Relaxed structures: R-3m Bi3Se4(0001) on P4/nmm WO3(001)

5 cells of Bi3Se4(0001) on 3 of WO3(001), with [10-10] along [110]; the film is strained by +4.0% and +0.1% in the plane and −3.1% along its normal. The learned potential PET-MAD placed the film on the substrate, for up to three pairs of terminations. DFT then relaxed up to 6 Å on each side of the interface, with the rest of the substrate held and the rest of the film rigid, and the same atoms of each slab alone.

The interface (15 Bi, 108 O, 20 Se and 36 W atoms), relaxed in r2SCAN+rVV10:
179
Lattice="5.3025 5.3025 0 -10.6049 5.3025 0 0 0 50.4" pbc="T T F"
O 0 2.65 7.68
O -5.303 7.953 7.68
O 0 7.953 7.68
W -5.297 2.653 9.365
W 0.006 2.653 9.365
W -5.297 7.955 9.365
O -1.353 1.298 9.641
O -6.662 3.998 9.63
O -3.957 4.006 9.63
O -1.36 3.998 9.63
O 1.346 4.006 9.63
O 3.942 3.998 9.63
O -9.254 6.601 9.64
O -6.656 6.601 9.641
O -3.952 6.601 9.64
O -1.353 6.601 9.641
O 1.351 6.601 9.64
O -3.957 9.309 9.63
W -7.949 5.304 10.056
W -2.647 5.304 10.056
W 2.656 5.304 10.056
O -5.305 2.655 11.688
O -0.003 2.655 11.688
O -5.305 7.958 11.688
O -7.952 5.3 11.773
O -2.65 5.3 11.773
O 2.653 5.3 11.773
W -5.302 2.651 13.442
W 0 2.651 13.442
W -5.302 7.954 13.442
O -1.326 1.326 13.699
O 1.326 1.326 13.699
O -6.628 3.977 13.699
O -3.977 3.977 13.699
O -1.326 3.977 13.699
O 1.326 3.977 13.699
O 3.977 3.977 13.699
O -6.628 6.628 13.699
O -3.977 6.628 13.699
O -1.326 6.628 13.699
O 1.326 6.628 13.699
O -3.977 9.279 13.699
W -7.954 5.303 13.955
W -2.651 5.303 13.955
W 2.651 5.303 13.955
O -5.302 2.651 15.609
O 0 2.651 15.609
O -5.302 7.954 15.609
O -7.954 5.303 15.709
O -2.651 5.303 15.709
O 2.651 5.303 15.709
W -5.302 2.651 17.363
W 0 2.651 17.363
W -5.302 7.954 17.363
O -1.326 1.326 17.619
O 1.326 1.326 17.619
O -6.628 3.977 17.619
O -3.977 3.977 17.619
O -1.326 3.977 17.619
O 1.326 3.977 17.619
O 3.977 3.977 17.619
O -6.628 6.628 17.619
O -3.977 6.628 17.619
O -1.326 6.628 17.619
O 1.326 6.628 17.619
O -3.977 9.279 17.619
W -7.954 5.303 17.876
W -2.651 5.303 17.876
W 2.651 5.303 17.876
O -5.302 2.651 19.53
O 0 2.651 19.53
O -5.302 7.954 19.53
O -7.954 5.303 19.629
O -2.651 5.303 19.629
O 2.651 5.303 19.629
W -5.302 2.651 21.283
W 0 2.651 21.283
W -5.302 7.954 21.283
O -1.326 1.326 21.54
O 1.326 1.326 21.54
O -6.628 3.977 21.54
O -3.977 3.977 21.54
O -1.326 3.977 21.54
O 1.326 3.977 21.54
O 3.977 3.977 21.54
O -6.628 6.628 21.54
O -3.977 6.628 21.54
O -1.326 6.628 21.54
O 1.326 6.628 21.54
O -3.977 9.279 21.54
W -7.954 5.303 21.796
W -2.651 5.303 21.796
W 2.651 5.303 21.796
O -5.302 2.651 23.45
O 0 2.651 23.45
O -7.954 5.303 23.549
O -2.651 5.303 23.549
O 2.651 5.303 23.549
O -5.302 7.954 23.45
W -5.302 2.651 25.203
W 0 2.651 25.203
W -5.302 7.954 25.203
O -1.326 1.326 25.46
O 1.326 1.326 25.46
O -6.628 3.977 25.46
O -3.977 3.977 25.46
O -1.326 3.977 25.46
O 1.326 3.977 25.46
O 3.977 3.977 25.46
O -6.628 6.628 25.46
O -3.977 6.628 25.46
O -1.326 6.628 25.46
O 1.326 6.628 25.46
O -3.977 9.279 25.46
W -7.957 5.302 25.733
W -2.651 5.3 25.733
W 2.647 5.299 25.74
O 0.07 2.723 27.389
O 0.025 7.939 27.369
O -5.314 7.984 27.368
O -7.974 5.299 27.504
O -2.653 5.284 27.504
O 2.638 5.29 27.492
W 0.027 2.678 29.108
W 0.001 7.936 29.086
W -5.319 7.954 29.084
O -1.276 1.365 29.4
O -6.613 6.626 29.442
O -6.617 3.943 29.458
O -4.009 3.966 29.495
O -1.314 6.629 29.452
O -3.997 6.653 29.453
O 1.305 6.669 29.534
O -6.601 9.246 29.53
O -4.001 9.261 29.5
O 1.322 1.357 29.551
O -1.307 3.961 29.554
O 1.315 3.98 29.598
W -7.953 5.287 29.676
W -2.666 5.302 29.678
W 2.68 5.33 29.747
O -7.871 5.237 31.441
O -2.731 5.384 31.442
O 2.803 5.45 31.442
Se -5.561 6.73 32.715
Se -1.255 7.685 32.739
Se -2.615 2.868 32.961
Se -10.378 5.334 32.966
Se 1.351 3.959 33.117
Bi -7.555 4.863 33.634
Bi -3.095 5.667 33.646
Bi 0.86 6.643 34.322
Bi -6.576 8.792 34.337
Bi -0.293 2.329 34.494
Se -5.252 3.763 36.194
Se -1.113 4.881 36.219
Se -8.381 6.86 36.245
Se -4.177 7.999 36.204
Se 3.148 5.814 36.286
Bi -2.781 3.027 37.78
Bi 1.461 4.088 37.78
Bi -10.205 5.148 37.78
Bi -5.963 6.209 37.78
Bi -1.721 7.269 37.78
Se -0.331 2.298 39.362
Se -7.754 4.419 39.362
Se -3.512 5.479 39.362
Se 0.73 6.54 39.362
Se -6.694 8.661 39.362
Bi -5.307 3.68 41.295
Bi -1.065 4.74 41.295
Bi 3.177 5.801 41.295
Bi -8.489 6.862 41.295
Bi -4.247 7.922 41.295
Se -2.844 2.965 42.629
Se 1.398 4.026 42.629
Se -6.025 6.147 42.629
Se -1.783 7.207 42.629
Se -4.965 10.389 42.629

The strained slab of R-3m Bi3Se4(0001) alone (15 Bi and 20 Se atoms), relaxed in r2SCAN+rVV10:
35
Lattice="5.3025 5.3025 0 -10.6049 5.3025 0 0 0 23.04" pbc="T T F"
Se -2.707 3.171 6.696
Se 1.534 4.231 6.697
Se -10.131 5.292 6.696
Se -5.889 6.352 6.696
Se -1.647 7.413 6.697
Bi -0.195 2.446 8.019
Bi -7.619 4.568 8.019
Bi -3.377 5.628 8.018
Bi 0.866 6.689 8.019
Bi -6.558 8.81 8.019
Se -5.236 3.827 9.949
Se -0.993 4.887 9.949
Se 3.249 5.948 9.949
Se -8.417 7.009 9.949
Se -4.175 8.069 9.949
Bi -2.743 3.102 11.517
Bi 1.499 4.162 11.517
Bi -10.167 5.222 11.517
Bi -5.925 6.283 11.517
Bi -1.683 7.343 11.517
Se -0.293 2.372 13.099
Se -7.716 4.493 13.099
Se -3.474 5.553 13.099
Se 0.768 6.614 13.099
Se -6.656 8.735 13.099
Bi -5.269 3.754 15.031
Bi -1.027 4.814 15.031
Bi 3.215 5.875 15.031
Bi -8.451 6.936 15.031
Bi -4.209 7.996 15.031
Se -2.806 3.039 16.366
Se 1.436 4.1 16.366
Se -10.229 5.16 16.366
Se -5.987 6.221 16.366
Se -1.745 7.281 16.366
